Relaxed surfaces of MgPd2 (Pnma)

Miller indices refer to the conventional cell with roughly a = 5.5 Å, b = 4.1 Å, c = 8.1 Å. A slab's termination, or an adsorbate's site, needn't be the most stable one. Unless it was free, the lattice is the bulk crystal's, which may come from another functional.

A (210) slab (16 Mg and 32 Pd atoms), relaxed in RPBE:
48
Lattice="8.2783 0 0 0 10.1283 0 0 0 21.803" pbc="T T F"
Pd 6.345 0.206 7.23
Mg 7.485 2.732 7.235
Pd 6.072 5.27 7.23
Mg 4.932 7.796 7.235
Pd 4.752 2.626 7.361
Pd 7.666 7.69 7.361
Mg 3.317 4.944 7.58
Pd 0.6 5.062 7.613
Mg 0.822 10.009 7.58
Pd 3.539 10.126 7.613
Pd 1.936 2.436 7.665
Pd 2.204 7.5 7.665
Pd 6.318 3.722 9.499
Pd 6.1 8.786 9.499
Mg 4.973 1.152 9.578
Pd 7.692 1.153 9.577
Pd 4.726 6.217 9.577
Mg 7.445 6.216 9.578
Mg 0.813 3.458 9.933
Pd 3.527 3.478 9.895
Pd 0.612 8.542 9.895
Mg 3.326 8.522 9.933
Pd 2.168 0.884 9.977
Pd 1.971 5.948 9.977
Pd 6.11 2.194 11.826
Pd 6.307 7.258 11.826
Mg 4.952 4.684 11.87
Pd 7.666 4.664 11.908
Pd 4.752 9.728 11.908
Mg 7.465 9.748 11.87
Pd 0.587 1.925 12.226
Mg 3.306 1.926 12.225
Mg 0.833 6.99 12.225
Pd 3.553 6.989 12.226
Pd 2.179 4.42 12.304
Pd 1.96 9.484 12.304
Pd 6.343 0.641 14.138
Pd 6.075 5.706 14.138
Pd 4.739 3.08 14.19
Mg 7.456 3.198 14.223
Pd 7.678 8.144 14.19
Mg 4.961 8.262 14.223
Pd 3.526 0.452 14.442
Pd 0.613 5.516 14.442
Mg 0.793 0.346 14.568
Pd 1.933 2.872 14.573
Mg 3.346 5.41 14.568
Pd 2.206 7.936 14.573

A (210) slab with C added as an adsorbate (1 C, 16 Mg and 32 Pd atoms), relaxed in RPBE with the first 24 atoms held:
49
Lattice="8.2783 0 0 0 10.1283 0 0 0 21.803" pbc="T T F"
Pd 6.345 0.206 5.98
Mg 7.485 2.732 5.985
Pd 6.072 5.27 5.98
Mg 4.932 7.796 5.985
Pd 4.752 2.626 6.111
Pd 7.666 7.69 6.111
Mg 3.317 4.944 6.33
Mg 0.822 10.009 6.33
Pd 1.936 2.436 6.415
Pd 0.6 5.062 6.363
Pd 2.204 7.5 6.415
Pd 3.539 10.126 6.363
Pd 6.318 3.722 8.249
Pd 6.1 8.786 8.249
Mg 4.973 1.152 8.328
Pd 7.692 1.153 8.327
Pd 4.726 6.217 8.327
Mg 7.445 6.216 8.328
Pd 3.527 3.478 8.645
Pd 0.612 8.542 8.645
Pd 2.168 0.884 8.727
Mg 0.813 3.458 8.683
Pd 1.971 5.948 8.727
Mg 3.326 8.522 8.683
Pd 6.095 2.187 10.579
Mg 4.952 4.676 10.61
Pd 6.323 7.268 10.614
Mg 7.462 9.775 10.581
Pd 7.663 4.663 10.695
Pd 4.747 9.702 10.674
Mg 0.819 6.993 10.941
Pd 0.583 1.945 10.973
Mg 3.299 1.912 10.965
Pd 3.536 6.983 11.029
Pd 2.188 4.43 11.055
Pd 1.948 9.483 11.057
Pd 6.313 0.574 12.888
Pd 6.047 5.641 12.894
Pd 4.707 3.022 12.958
Mg 7.387 3.122 12.985
Mg 4.96 8.229 12.997
Pd 7.635 8.109 13.051
Pd 3.507 0.421 13.205
Pd 0.641 5.427 13.238
Mg 0.762 0.384 13.292
Pd 1.911 2.854 13.329
Mg 3.393 5.354 13.33
Pd 2.183 7.971 13.387
C 0.627 7.121 14.096

A (210) slab with C added as an adsorbate (1 C, 16 Mg and 32 Pd atoms), relaxed in RPBE with the first 24 atoms held:
49
Lattice="8.2783 0 0 0 10.1283 0 0 0 21.803" pbc="T T F"
Pd 6.345 0.206 5.98
Mg 7.485 2.732 5.985
Pd 6.072 5.27 5.98
Mg 4.932 7.796 5.985
Pd 4.752 2.626 6.111
Pd 7.666 7.69 6.111
Mg 3.317 4.944 6.33
Mg 0.822 10.009 6.33
Pd 1.936 2.436 6.415
Pd 0.6 5.062 6.363
Pd 2.204 7.5 6.415
Pd 3.539 10.126 6.363
Pd 6.318 3.722 8.249
Pd 6.1 8.786 8.249
Mg 4.973 1.152 8.328
Pd 7.692 1.153 8.327
Pd 4.726 6.217 8.327
Mg 7.445 6.216 8.328
Pd 3.527 3.478 8.645
Pd 0.612 8.542 8.645
Pd 2.168 0.884 8.727
Mg 0.813 3.458 8.683
Pd 1.971 5.948 8.727
Mg 3.326 8.522 8.683
Pd 6.115 2.193 10.59
Mg 4.951 4.699 10.581
Pd 6.309 7.256 10.575
Mg 7.463 9.748 10.591
Pd 7.664 4.654 10.657
Pd 4.759 9.72 10.669
Pd 0.59 1.916 10.99
Mg 3.312 1.923 10.995
Mg 0.83 6.992 10.964
Pd 3.543 6.995 10.979
Pd 2.186 4.421 11.066
Pd 1.946 9.502 11.078
Pd 6.039 5.665 12.873
Pd 7.66 8.178 12.924
Pd 6.295 0.634 13.027
Mg 7.485 3.215 12.966
Mg 4.958 8.194 12.969
Pd 4.754 3.076 13.096
Pd 0.582 5.537 13.18
Pd 3.477 0.36 13.303
Pd 1.912 2.872 13.332
Mg 3.3 5.43 13.345
Pd 2.173 7.936 13.339
Mg 0.757 0.351 13.385
C 4.868 1.424 14.062

A (210) slab with O added as an adsorbate (16 Mg, 1 O and 32 Pd atoms), relaxed in RPBE with the first 24 atoms held:
49
Lattice="8.2783 0 0 0 10.1283 0 0 0 21.803" pbc="T T F"
Pd 6.345 0.206 5.98
Mg 7.485 2.732 5.985
Pd 6.072 5.27 5.98
Mg 4.932 7.796 5.985
Pd 4.752 2.626 6.111
Pd 7.666 7.69 6.111
Mg 3.317 4.944 6.33
Mg 0.822 10.009 6.33
Pd 1.936 2.436 6.415
Pd 0.6 5.062 6.363
Pd 2.204 7.5 6.415
Pd 3.539 10.126 6.363
Pd 6.318 3.722 8.249
Pd 6.1 8.786 8.249
Mg 4.973 1.152 8.328
Pd 7.692 1.153 8.327
Pd 4.726 6.217 8.327
Mg 7.445 6.216 8.328
Pd 3.527 3.478 8.645
Pd 0.612 8.542 8.645
Pd 2.168 0.884 8.727
Mg 0.813 3.458 8.683
Pd 1.971 5.948 8.727
Mg 3.326 8.522 8.683
Pd 6.104 2.19 10.567
Mg 4.95 4.699 10.621
Pd 7.684 4.658 10.636
Pd 6.275 7.247 10.573
Mg 7.438 9.754 10.604
Pd 4.731 9.689 10.713
Pd 3.522 7.021 10.941
Pd 0.588 1.929 10.963
Mg 3.305 1.93 10.951
Mg 0.821 6.99 10.957
Pd 1.926 9.489 11.049
Pd 2.218 4.444 11.081
Pd 6.156 5.647 12.842
Pd 6.319 0.65 12.888
Pd 4.726 3.079 12.915
Pd 7.653 8.159 12.873
Mg 7.455 3.192 12.955
Pd 3.496 0.504 13.167
Pd 0.62 5.512 13.161
Mg 4.935 8.223 13.161
Mg 0.757 0.367 13.31
Pd 1.916 2.886 13.32
Pd 2.051 8.022 13.38
Mg 3.389 5.425 13.473
O 3.718 7.173 14.271

A (210) slab with O added as an adsorbate (16 Mg, 1 O and 32 Pd atoms), relaxed in RPBE with the first 24 atoms held:
49
Lattice="8.2783 0 0 0 10.1283 0 0 0 21.803" pbc="T T F"
Pd 6.345 0.206 5.98
Mg 7.485 2.732 5.985
Pd 6.072 5.27 5.98
Mg 4.932 7.796 5.985
Pd 4.752 2.626 6.111
Pd 7.666 7.69 6.111
Mg 3.317 4.944 6.33
Mg 0.822 10.009 6.33
Pd 1.936 2.436 6.415
Pd 0.6 5.062 6.363
Pd 2.204 7.5 6.415
Pd 3.539 10.126 6.363
Pd 6.318 3.722 8.249
Pd 6.1 8.786 8.249
Mg 4.973 1.152 8.328
Pd 7.692 1.153 8.327
Pd 4.726 6.217 8.327
Mg 7.445 6.216 8.328
Pd 3.527 3.478 8.645
Pd 0.612 8.542 8.645
Pd 2.168 0.884 8.727
Mg 0.813 3.458 8.683
Pd 1.971 5.948 8.727
Mg 3.326 8.522 8.683
Pd 6.107 2.189 10.565
Mg 4.946 4.699 10.637
Pd 6.273 7.223 10.581
Mg 7.444 9.749 10.601
Pd 7.666 4.653 10.673
Pd 4.751 9.677 10.72
Pd 3.511 7.033 10.942
Pd 0.587 1.928 10.954
Mg 3.31 1.916 10.956
Mg 0.811 6.992 10.957
Pd 1.94 9.497 11.025
Pd 2.207 4.437 11.073
Pd 6.313 0.641 12.886
Pd 4.728 3.045 12.912
Pd 6.201 5.628 12.916
Pd 7.641 8.183 12.874
Mg 7.463 3.166 12.967
Pd 3.494 0.453 13.18
Pd 0.646 5.509 13.159
Mg 4.905 8.211 13.185
Mg 0.761 0.352 13.299
Pd 1.922 2.859 13.317
Pd 2.089 8.013 13.299
Mg 3.333 5.414 13.457
O 4.765 6.512 14.15

A (013) slab (16 Mg and 32 Pd atoms), relaxed in RPBE:
48
Lattice="5.5833 0 0 0 15.1394 0 0 0 21.4545" pbc="T T F"
Mg 4.631 0.442 7.193
Pd 3.737 3.037 7.236
Mg 3.744 8.012 7.193
Pd 4.638 10.607 7.236
Mg 0.994 3.15 7.341
Pd 5.176 5.533 7.266
Mg 1.798 10.72 7.341
Pd 3.199 13.103 7.266
Pd 1.878 0.532 7.361
Pd 2.376 5.631 7.408
Pd 0.914 8.101 7.361
Pd 0.415 13.201 7.408
Pd 5.244 1.954 9.43
Pd 3.131 9.524 9.43
Mg 3.713 4.484 9.49
Pd 4.673 7.012 9.538
Mg 4.662 12.054 9.49
Pd 3.702 14.581 9.538
Pd 2.438 2.073 9.633
Pd 0.354 9.643 9.633
Pd 0.868 4.588 9.665
Mg 1.828 7.124 9.684
Pd 1.923 12.158 9.665
Mg 0.963 14.693 9.684
Mg 3.755 0.94 11.77
Pd 4.715 3.476 11.789
Pd 3.145 5.991 11.821
Mg 4.62 8.51 11.77
Pd 3.66 11.046 11.789
Pd 5.229 13.561 11.821
Pd 0.91 1.053 11.917
Pd 1.882 8.622 11.917
Mg 1.87 3.58 11.965
Pd 0.339 6.11 12.024
Mg 0.921 11.15 11.965
Pd 2.452 13.68 12.024
Pd 3.207 2.433 14.046
Pd 5.168 10.003 14.046
Mg 4.59 4.914 14.114
Pd 3.705 7.532 14.094
Mg 3.785 12.484 14.114
Pd 4.669 15.102 14.094
Pd 0.407 2.531 14.188
Pd 1.846 5.027 14.219
Pd 2.385 10.101 14.188
Pd 0.946 12.597 14.219
Mg 1.84 0.052 14.261
Mg 0.952 7.622 14.261

A (013) slab with C added as an adsorbate (1 C, 32 Mg and 64 Pd atoms), relaxed in RPBE with the first 48 atoms held:
97
Lattice="11.1665 0 0 0 15.1394 0 0 0 21.4545" pbc="T T F"
Mg 4.631 0.442 5.943
Mg 10.215 0.442 5.943
Mg 3.744 8.012 5.943
Mg 9.327 8.012 5.943
Pd 3.737 3.037 5.986
Pd 9.321 3.037 5.986
Pd 5.176 5.533 6.016
Pd 10.759 5.533 6.016
Pd 4.638 10.607 5.986
Pd 10.221 10.607 5.986
Pd 3.199 13.103 6.016
Pd 8.782 13.103 6.016
Pd 1.878 0.532 6.111
Pd 7.461 0.532 6.111
Mg 0.994 3.15 6.091
Mg 6.577 3.15 6.091
Pd 0.914 8.101 6.111
Pd 6.497 8.101 6.111
Mg 1.798 10.72 6.091
Mg 7.381 10.72 6.091
Pd 2.376 5.631 6.158
Pd 7.96 5.631 6.158
Pd 0.415 13.201 6.158
Pd 5.999 13.201 6.158
Pd 5.244 1.954 8.18
Pd 10.827 1.954 8.18
Mg 3.713 4.484 8.24
Mg 9.296 4.484 8.24
Pd 3.131 9.524 8.18
Pd 8.714 9.524 8.18
Mg 4.662 12.054 8.24
Mg 10.245 12.054 8.24
Pd 4.673 7.012 8.288
Pd 10.256 7.012 8.288
Pd 3.702 14.581 8.288
Pd 9.285 14.581 8.288
Pd 2.438 2.073 8.383
Pd 8.021 2.073 8.383
Pd 0.868 4.588 8.415
Pd 6.451 4.588 8.415
Mg 1.828 7.124 8.434
Mg 7.412 7.124 8.434
Pd 0.354 9.643 8.383
Pd 5.937 9.643 8.383
Pd 1.923 12.158 8.415
Pd 7.507 12.158 8.415
Mg 0.963 14.693 8.434
Mg 6.546 14.693 8.434
Mg 3.748 0.955 10.52
Mg 9.335 0.957 10.517
Pd 4.729 3.488 10.538
Pd 10.318 3.496 10.54
Mg 4.629 8.504 10.506
Mg 10.216 8.528 10.514
Pd 3.158 6.002 10.569
Pd 8.742 5.995 10.564
Pd 3.668 11.041 10.569
Pd 9.211 11.07 10.562
Pd 5.2 13.56 10.572
Pd 10.792 13.58 10.571
Pd 0.904 1.07 10.665
Pd 6.484 1.051 10.672
Mg 1.887 3.595 10.719
Mg 7.467 3.585 10.711
Pd 1.896 8.64 10.668
Pd 7.477 8.635 10.666
Mg 0.912 11.169 10.712
Mg 6.475 11.154 10.692
Pd 0.355 6.131 10.771
Pd 5.938 6.115 10.762
Pd 2.428 13.701 10.758
Pd 8.003 13.695 10.788
Pd 4.711 0.007 12.849
Pd 10.29 0.016 12.847
Pd 3.239 2.47 12.809
Pd 8.835 2.498 12.808
Pd 9.279 7.55 12.831
Pd 3.69 7.573 12.836
Pd 10.729 10.047 12.806
Mg 9.393 12.556 12.845
Pd 0.446 2.569 12.947
Pd 6.024 2.576 12.94
Mg 4.604 4.944 12.857
Mg 10.205 4.949 12.866
Mg 3.694 12.558 12.863
Mg 1.87 0.099 13.014
Mg 7.491 0.181 13.047
Pd 1.865 5.066 12.968
Pd 7.455 5.054 12.962
Mg 6.507 7.605 12.993
Mg 0.931 7.655 13.016
Pd 2.334 10.133 12.951
Pd 5.077 10.071 12.976
Pd 7.969 10.09 13
Pd 0.926 12.643 12.966
Pd 6.465 12.73 12.994
C 6.526 11 13.806

A (013) slab with C added as an adsorbate (1 C, 32 Mg and 64 Pd atoms), relaxed in RPBE with the first 48 atoms held:
97
Lattice="11.1665 0 0 0 15.1394 0 0 0 21.4545" pbc="T T F"
Mg 4.631 0.442 5.943
Mg 10.215 0.442 5.943
Mg 3.744 8.012 5.943
Mg 9.327 8.012 5.943
Pd 3.737 3.037 5.986
Pd 9.321 3.037 5.986
Pd 5.176 5.533 6.016
Pd 10.759 5.533 6.016
Pd 4.638 10.607 5.986
Pd 10.221 10.607 5.986
Pd 3.199 13.103 6.016
Pd 8.782 13.103 6.016
Pd 1.878 0.532 6.111
Pd 7.461 0.532 6.111
Mg 0.994 3.15 6.091
Mg 6.577 3.15 6.091
Pd 0.914 8.101 6.111
Pd 6.497 8.101 6.111
Mg 1.798 10.72 6.091
Mg 7.381 10.72 6.091
Pd 2.376 5.631 6.158
Pd 7.96 5.631 6.158
Pd 0.415 13.201 6.158
Pd 5.999 13.201 6.158
Pd 5.244 1.954 8.18
Pd 10.827 1.954 8.18
Mg 3.713 4.484 8.24
Mg 9.296 4.484 8.24
Pd 3.131 9.524 8.18
Pd 8.714 9.524 8.18
Mg 4.662 12.054 8.24
Mg 10.245 12.054 8.24
Pd 4.673 7.012 8.288
Pd 10.256 7.012 8.288
Pd 3.702 14.581 8.288
Pd 9.285 14.581 8.288
Pd 2.438 2.073 8.383
Pd 8.021 2.073 8.383
Pd 0.868 4.588 8.415
Pd 6.451 4.588 8.415
Mg 1.828 7.124 8.434
Mg 7.412 7.124 8.434
Pd 0.354 9.643 8.383
Pd 5.937 9.643 8.383
Pd 1.923 12.158 8.415
Pd 7.507 12.158 8.415
Mg 0.963 14.693 8.434
Mg 6.546 14.693 8.434
Mg 3.753 0.947 10.516
Mg 9.346 0.944 10.505
Pd 10.304 3.485 10.534
Mg 4.617 8.515 10.513
Mg 10.201 8.515 10.517
Pd 9.232 11.05 10.54
Pd 3.651 11.052 10.536
Pd 4.714 3.482 10.564
Pd 3.143 5.988 10.568
Pd 8.729 6.001 10.57
Pd 5.223 13.571 10.579
Pd 10.815 13.558 10.567
Pd 0.918 1.052 10.667
Pd 6.5 1.093 10.675
Mg 1.866 3.585 10.695
Mg 7.473 3.603 10.682
Pd 1.881 8.618 10.664
Pd 7.462 8.624 10.666
Mg 0.913 11.146 10.714
Mg 6.494 11.151 10.716
Pd 0.339 6.12 10.774
Pd 5.921 6.117 10.767
Pd 2.456 13.69 10.803
Pd 8.03 13.683 10.769
Pd 8.767 2.438 12.771
Pd 3.681 7.546 12.835
Pd 9.266 7.539 12.84
Pd 5.148 10 12.8
Pd 10.725 10.005 12.806
Pd 10.236 15.098 12.832
Pd 0.394 2.53 12.926
Mg 10.16 4.918 12.857
Mg 4.577 4.961 12.858
Pd 2.349 10.085 12.949
Pd 7.941 10.11 12.942
Mg 3.737 12.415 12.89
Mg 9.347 12.481 12.864
Pd 4.68 15.035 12.913
Mg 1.778 0.029 13.028
Mg 7.469 0.027 13.001
Pd 3.157 2.481 13.025
Pd 1.832 5.022 12.953
Pd 7.41 5.023 12.956
Mg 0.924 7.626 13.013
Mg 6.514 7.632 13.011
Pd 0.914 12.582 12.974
Pd 6.495 12.602 12.972
Pd 6.007 2.519 13.089
C 4.586 1.551 13.884

A (013) slab with O added as an adsorbate (32 Mg, 1 O and 64 Pd atoms), relaxed in RPBE with the first 48 atoms held:
97
Lattice="11.1665 0 0 0 15.1394 0 0 0 21.4545" pbc="T T F"
Mg 4.631 0.442 5.943
Mg 10.215 0.442 5.943
Mg 3.744 8.012 5.943
Mg 9.327 8.012 5.943
Pd 3.737 3.037 5.986
Pd 9.321 3.037 5.986
Pd 5.176 5.533 6.016
Pd 10.759 5.533 6.016
Pd 4.638 10.607 5.986
Pd 10.221 10.607 5.986
Pd 3.199 13.103 6.016
Pd 8.782 13.103 6.016
Pd 1.878 0.532 6.111
Pd 7.461 0.532 6.111
Mg 0.994 3.15 6.091
Mg 6.577 3.15 6.091
Pd 0.914 8.101 6.111
Pd 6.497 8.101 6.111
Mg 1.798 10.72 6.091
Mg 7.381 10.72 6.091
Pd 2.376 5.631 6.158
Pd 7.96 5.631 6.158
Pd 0.415 13.201 6.158
Pd 5.999 13.201 6.158
Pd 5.244 1.954 8.18
Pd 10.827 1.954 8.18
Mg 3.713 4.484 8.24
Mg 9.296 4.484 8.24
Pd 3.131 9.524 8.18
Pd 8.714 9.524 8.18
Mg 4.662 12.054 8.24
Mg 10.245 12.054 8.24
Pd 4.673 7.012 8.288
Pd 10.256 7.012 8.288
Pd 3.702 14.581 8.288
Pd 9.285 14.581 8.288
Pd 2.438 2.073 8.383
Pd 8.021 2.073 8.383
Pd 0.868 4.588 8.415
Pd 6.451 4.588 8.415
Mg 1.828 7.124 8.434
Mg 7.412 7.124 8.434
Pd 0.354 9.643 8.383
Pd 5.937 9.643 8.383
Pd 1.923 12.158 8.415
Pd 7.507 12.158 8.415
Mg 0.963 14.693 8.434
Mg 6.546 14.693 8.434
Mg 3.756 0.968 10.514
Mg 9.334 0.955 10.516
Pd 10.32 3.492 10.541
Mg 4.633 8.512 10.535
Mg 10.2 8.531 10.512
Pd 3.646 11.061 10.532
Pd 9.23 11.06 10.536
Pd 4.73 3.519 10.58
Pd 3.178 6.014 10.585
Pd 8.757 5.989 10.572
Pd 5.218 13.571 10.564
Pd 10.801 13.58 10.57
Pd 0.904 1.069 10.66
Pd 6.485 1.068 10.65
Mg 1.89 3.599 10.72
Mg 7.465 3.596 10.723
Pd 5.968 6.123 10.712
Pd 1.893 8.638 10.67
Pd 7.449 8.603 10.721
Mg 0.905 11.168 10.718
Mg 6.495 11.153 10.714
Pd 0.367 6.136 10.769
Pd 2.441 13.704 10.77
Pd 8.019 13.696 10.767
Pd 3.242 2.472 12.811
Pd 8.84 2.475 12.789
Pd 3.555 7.63 12.844
Pd 9.292 7.574 12.825
Pd 5.128 10.054 12.794
Pd 10.711 10.062 12.818
Pd 4.675 15.129 12.834
Pd 10.264 15.132 12.845
Pd 6.037 2.499 12.939
Mg 10.213 4.944 12.865
Pd 7.935 10.144 12.949
Pd 2.336 10.175 12.939
Mg 3.763 12.522 12.859
Mg 9.349 12.524 12.858
Mg 1.858 0.09 13.011
Mg 7.448 0.082 13.005
Pd 0.454 2.552 12.952
Mg 4.618 4.98 12.995
Pd 7.528 4.994 13.017
Pd 1.852 5.067 12.962
Mg 0.889 7.672 13.02
Pd 6.511 12.636 12.965
Pd 0.921 12.651 12.969
Mg 6.499 7.688 13.191
O 5.915 6.034 13.993

A (013) slab with O added as an adsorbate (32 Mg, 1 O and 64 Pd atoms), relaxed in RPBE with the first 48 atoms held:
97
Lattice="11.1665 0 0 0 15.1394 0 0 0 21.4545" pbc="T T F"
Mg 4.631 0.442 5.943
Mg 10.215 0.442 5.943
Mg 3.744 8.012 5.943
Mg 9.327 8.012 5.943
Pd 3.737 3.037 5.986
Pd 9.321 3.037 5.986
Pd 5.176 5.533 6.016
Pd 10.759 5.533 6.016
Pd 4.638 10.607 5.986
Pd 10.221 10.607 5.986
Pd 3.199 13.103 6.016
Pd 8.782 13.103 6.016
Pd 1.878 0.532 6.111
Pd 7.461 0.532 6.111
Mg 0.994 3.15 6.091
Mg 6.577 3.15 6.091
Pd 0.914 8.101 6.111
Pd 6.497 8.101 6.111
Mg 1.798 10.72 6.091
Mg 7.381 10.72 6.091
Pd 2.376 5.631 6.158
Pd 7.96 5.631 6.158
Pd 0.415 13.201 6.158
Pd 5.999 13.201 6.158
Pd 5.244 1.954 8.18
Pd 10.827 1.954 8.18
Mg 3.713 4.484 8.24
Mg 9.296 4.484 8.24
Pd 3.131 9.524 8.18
Pd 8.714 9.524 8.18
Mg 4.662 12.054 8.24
Mg 10.245 12.054 8.24
Pd 4.673 7.012 8.288
Pd 10.256 7.012 8.288
Pd 3.702 14.581 8.288
Pd 9.285 14.581 8.288
Pd 2.438 2.073 8.383
Pd 8.021 2.073 8.383
Pd 0.868 4.588 8.415
Pd 6.451 4.588 8.415
Mg 1.828 7.124 8.434
Mg 7.412 7.124 8.434
Pd 0.354 9.643 8.383
Pd 5.937 9.643 8.383
Pd 1.923 12.158 8.415
Pd 7.507 12.158 8.415
Mg 0.963 14.693 8.434
Mg 6.546 14.693 8.434
Mg 3.743 0.943 10.596
Mg 9.329 0.954 10.603
Pd 6.483 1.092 10.616
Pd 4.737 3.495 10.568
Pd 10.323 3.496 10.563
Pd 3.183 5.992 10.645
Pd 8.77 6 10.64
Mg 4.643 8.509 10.614
Mg 10.226 8.519 10.604
Pd 1.904 8.658 10.601
Pd 7.487 8.652 10.613
Pd 3.638 11.063 10.605
Mg 6.497 11.148 10.647
Pd 9.261 11.089 10.63
Pd 5.195 13.56 10.628
Pd 10.762 13.581 10.584
Pd 0.91 1.044 10.653
Mg 1.895 3.569 10.651
Mg 7.482 3.594 10.654
Pd 0.366 6.079 10.714
Pd 5.952 6.083 10.711
Mg 0.897 11.173 10.675
Pd 2.41 13.647 10.736
Pd 8.006 13.661 10.693
Pd 2.433 2.077 12.844
Pd 8.009 2.118 12.845
Pd 0.402 9.596 12.824
Pd 5.986 9.643 12.849
Pd 5.208 2.05 12.918
Pd 10.78 2.051 12.909
Pd 0.978 4.548 12.945
Pd 10.186 7.122 12.945
Mg 1.821 7.15 12.86
Mg 7.404 7.163 12.873
Pd 3.23 9.544 12.903
Pd 8.779 9.593 12.922
Pd 7.454 12.128 12.924
Pd 3.832 14.707 12.911
Mg 6.571 14.743 12.866
Pd 9.259 14.736 12.915
Mg 3.807 4.497 12.956
Mg 9.392 4.515 12.953
Pd 6.551 4.566 12.952
Pd 4.629 7.092 12.956
Pd 1.985 12.019 12.979
Mg 4.653 12.065 12.962
Mg 0.981 14.726 13.02
Mg 10.198 12.086 13.136
O 0.459 13.109 13.963
